Relaxed structures from a DFT study of interstitial H near the interface of amorphous Al2O3 on amorphous InGa3Zn2O8

They can include metastable forms and reference structures, such as a clean host or a free molecule. Learned potentials proposed many of the starting structures, and made any amorphous part.

A periodic cell (Al52Ga30HIn10O158Zn20, charge +1), relaxed in r2SCAN:
271
Lattice="11 0 0 0 11 0 0 0 25.3497" pbc="T T T"
O 7.895 9.379 0.124
Ga 8.371 3.881 0.227
O 0.242 9.915 0.258
In 2.52 3.924 0.404
Zn 7.499 0.282 0.697
Zn 3.599 0.695 0.667
O 6.427 6.952 0.809
H 7.347 6.591 0.941
Ga 9.566 9.088 0.917
Ga 5.554 5.111 0.99
O 3.74 5.551 1.03
Ga 3.153 7.325 1.088
O 5.77 3.154 1.216
O 8.784 5.527 1.177
In 10.864 6.169 1.21
O 1.361 7.73 1.226
O 9.035 2.861 1.609
O 2.957 2.319 1.668
Zn 10.982 2.85 1.7
O 3.247 10.106 1.699
O 0.322 0.945 1.758
Zn 1.373 9.984 1.903
O 8.924 10.531 2.124
O 6.229 0.312 2.185
O 0.731 4.501 2.326
O 9.821 7.792 2.338
Ga 6.01 2.056 2.642
O 3.995 7.81 2.683
O 5.911 5.455 2.84
Zn 8.384 6.411 2.991
Ga 10.19 0.381 3.184
Zn 8.721 3.611 3.317
O 7.263 7.944 3.323
Ga 5.615 7.23 3.396
Ga 3.822 9.855 3.418
Ga 2.789 2.026 3.456
In 7.252 9.99 3.503
O 0.329 9.87 3.601
O 7.263 2.423 3.931
O 4.62 2.499 3.881
O 0.973 6.738 3.889
Ga 10.741 8.095 3.943
Zn 4.737 4.521 3.978
O 2.812 0.339 4.074
Ga 1.223 4.823 4.085
O 9.958 1.898 4.263
O 8.728 5.153 4.39
Zn 2.819 7.119 4.381
O 5.372 9.745 4.39
O 1.7 2.945 4.564
O 3.065 5.179 4.682
O 8.676 10.693 4.902
O 2.917 8.933 4.985
Zn 1.573 10.373 5.127
Ga 8.267 1.514 5.234
O 4.996 7.199 5.163
Ga 5.437 2.401 5.6
O 10.008 7.994 5.6
O 5.877 4.211 5.666
O 0.487 4.697 5.83
Zn 10.672 2.905 5.876
Ga 4.565 8.874 5.983
O 6.613 1.091 6.099
In 7.784 4.931 6.3
Zn 4.773 5.834 6.438
O 8.732 2.829 6.529
In 2.396 3.862 6.546
Zn 10.718 6.34 6.583
O 3.986 2.417 6.745
In 9.103 9.556 6.686
O 0.521 10.297 6.678
O 4.499 10.458 6.997
O 7.059 9.148 7.165
O 0.928 2.447 7.442
O 1.35 7.058 7.406
Ga 6.284 10.789 7.434
O 9.193 5.727 7.515
O 6.291 6.018 7.639
Ga 0.841 8.735 7.746
Zn 1.479 0.569 7.78
O 3.606 5.081 7.763
O 4.19 8.056 7.796
O 8.817 0.219 8.098
O 10.104 8.804 8.443
Ga 4.415 1.927 8.462
In 8.034 2.202 8.521
O 6.108 1.193 8.695
Zn 2.855 6.704 8.701
Ga 3.832 9.793 8.689
In 6.174 7.825 8.768
O 3.13 0.739 8.908
O 1.99 9.555 8.875
O 7.129 4.011 9.03
Ga 5.442 4.833 8.954
Ga 0.366 2.739 9.219
Zn 8.787 5.125 9.287
O 9.649 3.226 9.551
O 5.515 9.742 9.567
O 0.237 0.875 9.71
O 4.502 3.303 9.669
O 1.61 3.961 9.818
Ga 9.578 10.936 9.801
Ga 9.504 7.905 9.918
O 4.868 6.308 9.963
O 7.775 7.331 9.974
Zn 1.894 0.048 10.376
O 10.048 6.233 10.412
Zn 6.296 0.257 10.566
O 8.203 1.021 10.568
O 2.079 6.938 10.587
Ga 3.077 3.356 10.825
O 9.81 9.476 10.978
In 0.746 5.399 11.198
O 3.029 9.798 11.268
O 2.452 1.751 11.496
In 9.171 2.601 11.689
Zn 7.881 6.317 11.736
Ga 4.474 6.361 11.769
Ga 2.212 8.294 11.862
O 5.32 1.035 12.049
O 3.544 4.682 12.037
O 0.014 3.535 12.067
O 8.204 4.457 12.128
O 6.112 6.9 12.414
Zn 3.682 0.166 12.497
O 10.297 1.045 12.801
Ga 1.07 1.551 12.767
Ga 9.881 9.12 12.841
O 3.514 7.481 12.946
O 8.537 7.842 12.963
O 0.659 8.346 12.978
O 0.689 5.658 13.296
Ga 6.198 1.87 13.395
O 1.976 0.045 13.459
Ga 6.777 8.247 13.532
O 8.045 2.115 13.617
O 5.999 3.68 13.667
Al 0.179 4.073 13.843
Zn 4.116 4.127 13.76
Al 7.841 4.097 13.822
O 6.601 10.043 13.76
O 1.393 2.788 14.03
Al 0.745 7.086 14.267
O 9.74 10.026 14.438
Ga 9.47 0.941 14.574
O 9.556 4.035 14.584
O 7.523 5.611 14.79
Al 3.78 7.514 14.781
O 4.231 5.716 14.993
O 5.544 1.366 15.107
O 5.798 7.625 15.079
O 3.423 9.315 15.065
Al 2.049 10.478 15.101
O 2.136 6.84 15.266
O 10.379 7.291 15.327
Al 6.513 10.852 15.296
O 3.334 3.442 15.508
Al 5.901 5.801 15.613
Al 8.819 6.499 15.707
Al 1.539 2.518 15.802
Al 2.572 5.155 15.846
O 8.102 0.382 15.903
O 10.587 1.912 15.873
O 0.869 4.309 15.858
Al 9.998 9.002 15.946
O 2.353 0.95 16.021
O 0.741 9.656 16.015
O 8.31 8.217 16.075
Al 4.845 2.709 16.151
Al 9.88 3.58 16.367
O 5.87 4.139 16.473
O 5.797 9.82 16.509
Al 6.639 8.223 16.722
Al 4.13 9.37 16.704
O 8.178 2.893 16.948
O 9.069 5.203 16.93
O 4.144 7.663 17.019
O 6.747 6.384 17.177
Al 7.391 4.444 17.35
Al 8.07 1.23 17.459
O 4.409 1.959 17.649
O 2.679 5.318 17.596
O 3 10.204 17.648
O 1.659 2.579 17.749
Al 1.242 9.631 17.74
Al 2.79 1.032 17.889
Al 2.976 6.99 18.146
O 10.289 9.128 18.076
O 10.437 3.485 18.179
O 1.51 7.971 18.227
O 6.64 0.65 18.325
Al 1.312 4.345 18.333
O 6.956 8.564 18.448
O 9.468 0.827 18.47
Al 0.037 1.812 18.506
O 1.018 0.219 18.554
O 0.244 5.74 18.607
Al 9.576 5.071 18.932
Al 7.36 6.862 18.917
Al 10.866 7.453 18.941
O 7.608 4.8 19.078
O 9.107 6.882 19.078
Al 5.233 1.591 19.198
Al 6.487 10.096 19.343
Al 9.558 10.253 19.322
O 3.498 0.96 19.662
O 4.861 9.367 19.696
O 3.579 6.812 19.781
O 6.033 2.955 20.13
O 2.018 4.243 20.066
O 6.094 6.487 20.118
O 0.594 1.9 20.22
O 8.057 10.079 20.217
Al 1.118 0.152 20.443
Al 6.273 4.736 20.511
O 5.816 0.5 20.62
O 2.245 9.743 20.607
O 9.886 4.691 20.656
O 0.3 7.51 20.666
Al 5.018 7.853 20.678
O 10.565 10.33 20.734
Al 3.911 10.515 20.672
Al 3.055 5.508 20.822
Al 1.425 3.018 21.23
Al 6.656 1.861 21.467
O 4.494 4.678 21.469
Al 0.164 5.813 21.483
Al 1.834 8.146 21.534
O 6.32 8.602 21.73
O 1.896 6.235 21.923
O 3.691 8.124 21.942
Al 7.708 9.579 21.881
O 8.339 2.341 21.979
O 7.289 4.873 22.028
Al 8.986 4.21 22.136
O 1.122 0.41 22.25
O 2.807 2.438 22.243
O 0.513 3.941 22.385
O 4.024 10.909 22.499
Al 10.736 10.196 22.551
Al 4.227 3.398 22.669
O 9.947 6.012 22.747
O 9.222 9.078 22.669
O 5.717 2.463 22.847
O 7.199 0.073 22.882
Al 2.586 0.816 23.041
O 0.902 8.831 23.037
Al 8.515 1.333 23.458
Al 6.678 5.734 23.454
Al 9.41 7.483 23.452
Al 5.474 10.778 23.546
Al 4.247 7.921 23.567
O 5.174 6.489 23.744
O 10.045 0.494 23.841
O 9.328 3.803 23.949
O 7.745 7.093 23.872
Al 0.095 3.98 24.055
O 5.41 9.139 24.27
O 4.112 3.491 24.431
O 2.144 0.561 24.695
O 2.902 8.028 24.705
Al 5.787 2.595 24.754
O 6.694 4.497 24.803
Al 1.074 8.419 24.797
O 5.185 0.868 24.905
O 7.603 1.901 24.883
Al 6.76 8.176 24.872
O 0.96 5.179 25.008
O 10.313 7.701 24.971
O 0.558 2.61 25.085
Al 0.416 0.772 25.183

A periodic cell (Al52Ga30HIn10O158Zn20, charge -1), relaxed in r2SCAN:
271
Lattice="11 0 0 0 11 0 0 0 25.3497" pbc="T T T"
Ga 8.386 3.883 0.212
O 7.854 9.373 0.2
O 0.288 9.934 0.273
In 2.636 3.953 0.451
Zn 7.481 0.309 0.639
Zn 3.661 0.677 0.659
O 5.463 7.472 0.802
Ga 9.581 9.095 0.888
O 9.274 5.325 1.039
Ga 3.521 7.461 1.017
O 5.857 3.286 1.226
Ga 5.633 5.393 1.235
O 3.759 5.551 1.156
H 7.182 5.767 1.189
O 1.56 7.785 1.193
In 0.143 6.206 1.258
O 8.979 2.769 1.607
Zn 10.924 2.921 1.647
O 3.052 2.287 1.669
O 3.304 10.096 1.702
O 0.39 1.016 1.771
Zn 1.437 9.744 1.898
O 8.964 10.541 2.114
O 6.26 0.387 2.19
O 0.922 4.43 2.304
O 9.813 7.768 2.263
Zn 8.243 6.362 2.544
Ga 6.01 2.14 2.615
O 3.849 7.852 2.913
Ga 10.26 0.394 3.105
O 5.745 5.598 3.12
O 7.243 7.952 3.2
Zn 8.685 3.639 3.251
Ga 2.775 1.981 3.433
Ga 3.804 9.821 3.448
In 7.249 9.991 3.425
Ga 5.561 7.385 3.574
O 0.317 9.812 3.567
O 0.847 6.691 3.826
O 4.599 2.52 3.892
Ga 10.6 8.057 3.917
O 7.235 2.479 3.967
Zn 4.572 4.53 4.037
O 2.799 0.303 4.099
Ga 1.204 4.781 4.092
O 8.664 5.251 4.192
O 9.963 1.829 4.279
Zn 2.662 7.158 4.377
O 5.368 9.697 4.402
O 1.731 2.919 4.588
O 2.968 5.244 4.809
O 8.578 10.661 4.931
O 2.84 8.913 5.149
Zn 1.501 10.349 5.102
Ga 8.252 1.5 5.201
O 5.09 7.267 5.373
Ga 5.433 2.419 5.59
O 9.996 8.003 5.624
O 5.839 4.224 5.728
O 0.424 4.658 5.82
Zn 10.668 2.844 5.861
O 6.599 1.115 6.119
In 7.776 4.974 6.105
Ga 4.489 8.876 6.072
O 8.711 2.849 6.489
Zn 4.758 5.817 6.506
In 2.372 3.859 6.562
Zn 10.688 6.322 6.567
In 9.076 9.578 6.686
O 0.458 10.317 6.67
O 3.979 2.414 6.756
O 4.494 10.454 7.069
O 7.066 9.163 7.274
O 0.925 2.414 7.446
O 9.109 5.727 7.431
Ga 6.283 10.806 7.424
O 1.273 7.052 7.454
O 6.277 5.99 7.728
Ga 0.799 8.75 7.723
Zn 1.512 0.54 7.763
O 3.545 5.081 7.802
O 4.128 8.072 7.929
O 8.82 0.266 8.092
Ga 4.417 1.931 8.467
In 8.021 2.236 8.481
O 10.071 8.847 8.465
O 6.107 1.19 8.711
Zn 2.809 6.698 8.717
In 6.137 7.825 8.811
O 1.939 9.625 8.83
Ga 3.816 9.804 8.787
O 3.131 0.759 8.954
Ga 5.467 4.826 9.025
Ga 0.352 2.723 9.209
O 7.126 3.982 9.192
Zn 8.74 5.143 9.214
O 9.645 3.238 9.527
O 4.491 3.299 9.689
O 5.486 9.727 9.677
O 0.203 0.889 9.757
O 1.591 3.943 9.83
Ga 9.557 10.935 9.791
Ga 9.484 7.912 9.921
O 4.861 6.288 10.025
O 7.758 7.339 10.007
O 10.039 6.222 10.337
Zn 1.846 0.059 10.38
Zn 6.306 0.262 10.577
O 8.197 1.015 10.584
O 2.039 6.934 10.602
Ga 3.061 3.351 10.834
O 9.795 9.478 10.991
In 0.703 5.386 11.185
O 2.987 9.79 11.242
O 2.445 1.743 11.517
In 9.157 2.606 11.667
Zn 7.855 6.305 11.734
Ga 4.461 6.351 11.813
Ga 2.193 8.284 11.873
O 5.309 1.027 12.064
O 10.995 3.531 12.073
O 8.21 4.462 12.144
O 3.52 4.671 12.06
Zn 3.665 0.158 12.477
O 6.103 6.883 12.455
O 10.286 1.042 12.81
Ga 1.06 1.528 12.78
Ga 9.865 9.123 12.847
O 3.503 7.494 12.965
O 8.53 7.834 12.972
O 0.643 8.345 12.987
O 0.656 5.659 13.286
Ga 6.192 1.857 13.407
O 1.974 0.023 13.469
O 8.036 2.107 13.617
Ga 6.774 8.239 13.553
O 5.995 3.67 13.669
Al 0.173 4.067 13.849
Zn 4.112 4.106 13.77
Al 7.839 4.088 13.828
O 6.6 10.036 13.778
O 1.394 2.78 14.023
Al 0.727 7.079 14.268
O 9.73 10.022 14.446
Ga 9.457 0.94 14.577
O 9.547 4.019 14.584
O 7.518 5.605 14.787
Al 3.774 7.517 14.816
O 4.226 5.71 14.992
O 5.539 1.357 15.12
O 5.796 7.617 15.097
O 3.428 9.316 15.088
Al 2.056 10.474 15.123
O 2.123 6.831 15.258
O 10.369 7.289 15.334
Al 6.506 10.841 15.317
O 3.332 3.435 15.51
Al 5.898 5.792 15.615
Al 8.806 6.496 15.714
Al 1.525 2.517 15.8
O 0.862 4.31 15.82
Al 2.562 5.147 15.834
O 8.098 0.377 15.908
O 10.585 1.913 15.866
O 2.347 0.959 16.02
Al 9.994 9.002 15.958
O 0.731 9.658 16.021
O 8.306 8.217 16.077
Al 4.838 2.7 16.165
Al 9.863 3.57 16.366
O 5.866 4.13 16.473
O 5.791 9.799 16.518
Al 6.645 8.211 16.741
Al 4.126 9.361 16.746
O 8.169 2.879 16.936
O 9.063 5.191 16.916
O 4.104 7.644 16.999
O 6.755 6.369 17.169
Al 7.392 4.432 17.352
Al 8.051 1.22 17.474
O 2.661 5.308 17.579
O 2.964 10.211 17.63
O 4.403 1.951 17.658
O 1.646 2.589 17.742
Al 1.219 9.638 17.756
Al 2.776 1.038 17.902
Al 2.938 6.977 18.137
O 10.277 9.138 18.081
O 10.428 3.489 18.176
O 1.487 7.974 18.228
O 6.632 0.615 18.317
Al 1.302 4.351 18.344
O 9.469 0.843 18.462
Al 0.028 1.823 18.516
O 6.952 8.532 18.463
O 0.996 0.233 18.557
O 0.231 5.749 18.567
Al 9.576 5.072 18.939
Al 7.347 6.831 18.938
Al 10.85 7.448 18.959
O 7.635 4.769 19.073
O 9.097 6.875 19.073
Al 5.237 1.559 19.209
Al 9.561 10.278 19.33
Al 6.467 10.04 19.397
O 4.788 9.337 19.585
O 3.461 0.957 19.656
O 3.539 6.793 19.759
O 6.022 6.4 20.033
O 6.085 2.871 20.144
O 2.007 4.257 20.054
O 0.58 1.923 20.226
O 8.07 10.136 20.206
Al 1.11 0.169 20.458
Al 6.246 4.667 20.512
O 5.749 0.419 20.575
Al 5.002 7.822 20.585
O 2.214 9.75 20.574
O 9.921 4.726 20.664
O 0.277 7.5 20.684
Al 3.903 10.488 20.653
Al 3.051 5.504 20.833
O 10.557 10.34 20.751
Al 1.429 3.041 21.231
O 4.478 4.605 21.399
Al 6.708 1.695 21.525
Al 1.836 8.172 21.527
O 6.403 8.572 21.46
Al 0.156 5.833 21.565
O 8.372 2.381 21.912
O 1.91 6.277 21.929
O 3.714 8.19 21.858
Al 7.7 9.605 21.875
O 7.306 4.937 21.97
Al 8.959 4.23 22.09
O 1.114 0.432 22.247
O 2.794 2.448 22.234
O 0.576 4.02 22.385
O 4.005 10.941 22.471
Al 10.717 10.21 22.581
O 7.127 0.134 22.718
Al 4.246 3.367 22.652
O 9.184 9.063 22.718
O 5.71 2.408 22.813
O 9.868 5.987 22.817
Al 2.583 0.83 23.033
O 0.919 8.87 23.014
Al 8.802 1.724 23.527
Al 6.674 5.726 23.453
O 5.131 6.431 23.492
Al 4.3 7.936 23.476
Al 5.484 10.877 23.498
Al 9.319 7.469 23.568
O 10.104 0.544 23.865
O 9.416 3.559 23.861
O 5.498 9.186 24.041
Al 0.174 3.992 24.069
O 7.657 7.088 24.097
O 4.143 3.484 24.405
O 6.829 4.362 24.587
O 2.964 8.08 24.612
O 2.193 0.563 24.694
Al 5.848 2.69 24.744
Al 1.157 8.439 24.764
O 5.251 0.904 24.922
O 7.644 1.893 24.856
O 1.086 5.184 24.972
O 10.382 7.736 24.965
Al 6.609 8.227 25.049
O 0.608 2.619 25.093
Al 0.492 0.781 25.237

A periodic cell (Al52Ga30HIn10O158Zn20, charge -1), relaxed in r2SCAN:
271
Lattice="11 0 0 0 11 0 0 0 25.3497" pbc="T T T"
O 7.865 9.367 0.247
In 2.461 3.93 0.285
O 0.282 9.979 0.263
Ga 8.462 4.301 0.428
Zn 7.535 0.322 0.631
Zn 3.581 0.811 0.69
Ga 5.542 5.173 0.936
O 5.858 7.137 0.896
Ga 3.238 7.29 1.015
Ga 9.584 9.168 0.974
O 5.766 3.179 1.137
O 3.685 5.485 1.07
O 1.434 7.8 1.228
In 10.889 6.239 1.31
O 8.892 2.964 1.617
Zn 10.853 2.982 1.639
O 0.318 1.098 1.699
O 2.939 2.412 1.657
O 3.279 10.229 1.732
O 8.835 5.608 1.757
Zn 1.435 9.848 1.862
O 8.971 10.634 2.139
O 6.293 0.438 2.163
O 0.666 4.551 2.4
O 9.91 7.952 2.432
Ga 6.089 2.186 2.607
O 3.917 7.869 2.664
O 5.966 5.426 2.8
Ga 5.646 7.27 2.968
Ga 10.291 0.481 3.117
Zn 8.575 3.978 3.255
Zn 8.449 6.712 3.295
O 7.209 8.116 3.269
Ga 2.817 2.134 3.437
Ga 3.838 9.987 3.443
In 7.257 10.131 3.488
O 0.424 9.984 3.6
O 4.661 2.601 3.846
O 7.298 2.585 3.944
O 1.031 6.815 3.926
Zn 4.759 4.644 3.982
Ga 10.863 8.219 3.999
O 2.871 0.476 4.132
Ga 1.24 4.896 4.111
O 10.036 1.887 4.297
Zn 2.921 7.184 4.303
O 5.385 9.939 4.419
O 1.731 3.012 4.592
O 8.736 5.323 4.595
O 3.083 5.231 4.725
O 5.027 7.27 5.007
O 2.927 9.018 4.969
O 8.617 10.758 4.962
Zn 1.625 10.494 5.14
Ga 8.329 1.624 5.182
Ga 5.455 2.505 5.561
O 10.085 8.084 5.642
O 5.867 4.301 5.705
Zn 10.727 2.95 5.834
O 0.515 4.752 5.864
Ga 4.607 8.9 5.895
O 6.657 1.238 6.113
In 7.771 4.979 6.423
Zn 4.789 5.995 6.379
O 8.792 2.892 6.535
In 2.444 3.912 6.531
Zn 10.7 6.365 6.589
O 4.012 2.441 6.739
In 9.119 9.63 6.687
O 0.575 10.345 6.697
O 4.514 10.474 6.976
O 7.085 9.217 7.211
Ga 6.29 10.858 7.305
O 0.955 2.491 7.451
O 1.322 7.071 7.479
O 9.195 5.849 7.615
O 6.28 6.112 7.639
Zn 1.53 0.634 7.749
O 3.667 5.135 7.745
O 4.207 8.067 7.739
Ga 0.853 8.772 7.742
O 8.888 0.275 8.088
Ga 4.44 1.928 8.445
In 8.031 2.197 8.468
O 10.119 8.886 8.48
Ga 3.852 9.789 8.641
O 6.114 1.151 8.693
Zn 2.868 6.743 8.703
In 6.173 7.876 8.786
O 3.141 0.749 8.897
O 7.103 4.029 8.873
Ga 5.387 4.869 8.874
O 2.029 9.527 8.897
Ga 0.354 2.737 9.213
Zn 8.799 5.094 9.315
O 9.629 3.219 9.554
O 0.245 0.885 9.738
O 4.505 3.307 9.656
O 5.433 9.694 9.662
O 1.603 3.948 9.836
Ga 9.598 10.916 9.79
Ga 9.502 7.896 9.892
O 4.844 6.316 9.959
O 7.762 7.383 10.011
Zn 1.903 0.019 10.351
Zn 6.289 0.222 10.55
O 10.014 6.236 10.476
O 8.198 0.985 10.563
O 2.075 6.916 10.617
Ga 3.081 3.329 10.818
O 9.809 9.459 10.993
In 0.736 5.381 11.203
O 2.976 9.785 11.325
O 2.458 1.728 11.511
In 9.158 2.554 11.683
Zn 7.886 6.301 11.728
Ga 4.455 6.341 11.764
Ga 2.196 8.267 11.896
O 3.538 4.653 12.038
O 5.312 0.994 12.055
O 10.985 3.514 12.063
O 8.166 4.414 12.107
O 6.101 6.85 12.421
Zn 3.665 0.141 12.518
O 10.286 1.015 12.806
Ga 1.063 1.507 12.767
Ga 9.86 9.082 12.837
O 3.507 7.448 12.97
O 8.518 7.802 12.988
O 0.636 8.31 13.004
O 0.669 5.621 13.303
Ga 6.182 1.817 13.408
O 1.957 0.021 13.495
Ga 6.751 8.197 13.542
O 8.026 2.068 13.617
O 5.98 3.628 13.675
Al 0.153 4.034 13.839
Zn 4.098 4.085 13.759
Al 7.816 4.058 13.808
O 6.57 9.991 13.782
O 1.371 2.754 14.025
Al 0.716 7.043 14.28
O 9.71 9.987 14.434
Ga 9.443 0.902 14.573
O 9.527 3.997 14.571
O 7.495 5.565 14.781
Al 3.76 7.473 14.814
O 4.206 5.665 15.001
O 5.519 1.313 15.118
O 5.778 7.568 15.091
O 3.391 9.275 15.086
Al 2.015 10.434 15.132
O 2.108 6.792 15.27
O 10.347 7.248 15.335
Al 6.485 10.796 15.32
O 3.307 3.393 15.505
Al 5.879 5.737 15.618
Al 8.786 6.45 15.711
Al 1.492 2.475 15.803
O 0.833 4.267 15.844
Al 2.541 5.104 15.838
O 8.08 0.325 15.912
O 10.558 1.878 15.854
Al 9.959 8.961 15.94
O 2.305 0.915 16.036
O 0.688 9.62 16.038
O 8.28 8.171 16.079
Al 4.807 2.652 16.162
Al 9.847 3.534 16.363
O 5.843 4.075 16.481
O 5.761 9.756 16.521
Al 6.61 8.159 16.731
Al 4.09 9.323 16.737
O 8.153 2.83 16.921
O 9.04 5.148 16.918
O 4.094 7.607 16.994
O 6.733 6.312 17.175
Al 7.373 4.373 17.357
Al 8.036 1.177 17.474
O 4.354 1.891 17.648
O 2.643 5.273 17.581
O 2.928 10.155 17.638
O 1.61 2.549 17.752
Al 1.174 9.59 17.777
Al 2.725 0.985 17.905
Al 2.925 6.944 18.134
O 10.255 9.094 18.129
O 10.389 3.444 18.19
O 1.462 7.922 18.233
O 6.604 0.581 18.312
Al 1.289 4.312 18.344
O 9.439 0.802 18.485
O 6.927 8.481 18.45
O 0.969 0.199 18.572
Al -0.001 1.79 18.554
O 0.208 5.698 18.594
Al 9.557 5.021 18.95
Al 7.322 6.785 18.935
Al 10.825 7.403 18.982
O 7.618 4.674 19.087
O 9.066 6.812 19.088
Al 5.171 1.512 19.198
Al 6.435 10.004 19.344
Al 9.521 10.238 19.364
O 4.786 9.26 19.612
O 3.4 0.89 19.659
O 3.547 6.761 19.748
O 2.01 4.221 20.04
O 6.011 6.331 20.031
O 5.974 2.809 20.156
O 8.01 10.053 20.215
O 0.568 1.906 20.261
Al 1.107 0.139 20.468
O 5.663 0.341 20.541
Al 6.17 4.598 20.506
Al 4.993 7.756 20.612
O 2.188 9.688 20.586
O 9.882 4.665 20.699
O 0.244 7.455 20.703
Al 3.88 10.42 20.66
Al 3.033 5.479 20.813
O 10.534 10.334 20.767
Al 1.444 3.029 21.258
O 4.455 4.6 21.407
Al 6.575 1.542 21.546
Al 0.19 5.774 21.598
Al 1.811 8.134 21.55
O 6.391 8.404 21.556
O 8.26 2.1 21.738
Al 8.798 3.862 21.831
O 1.944 6.295 21.907
O 3.719 8.148 21.899
Al 7.646 9.515 21.888
O 7.261 4.794 21.979
O 2.835 2.395 22.205
O 1.123 0.382 22.258
O 0.74 4.103 22.412
O 3.974 10.851 22.501
Al 10.699 10.206 22.592
Al 4.241 3.365 22.66
O 9.177 9.066 22.715
O 6.956 10.984 22.713
O 5.721 2.431 22.836
Al 2.585 0.813 23.036
O 10.132 6.033 22.983
O 0.872 8.828 23.052
O 9.419 3.401 23.422
Al 6.729 5.731 23.418
Al 8.796 1.723 23.476
Al 4.283 7.824 23.513
O 5.14 6.333 23.567
Al 9.401 7.492 23.56
Al 5.405 10.696 23.575
O 10.08 0.534 23.847
Al 10.928 4.264 23.989
O 7.723 7.091 24.002
O 5.455 9.036 24.192
O 4.143 3.487 24.41
O 2.924 7.992 24.646
O 2.141 0.703 24.699
Al 5.829 2.518 24.734
O 7.588 1.822 24.763
Al 1.084 8.42 24.805
O 5.15 0.822 24.904
O 6.836 4.62 24.856
O 0.474 2.784 25.043
H 9.661 4.987 25.038
O 0.996 5.321 25.035
O 10.291 7.764 25.077
Al 6.717 8.136 25.082
Al 0.426 0.894 25.187
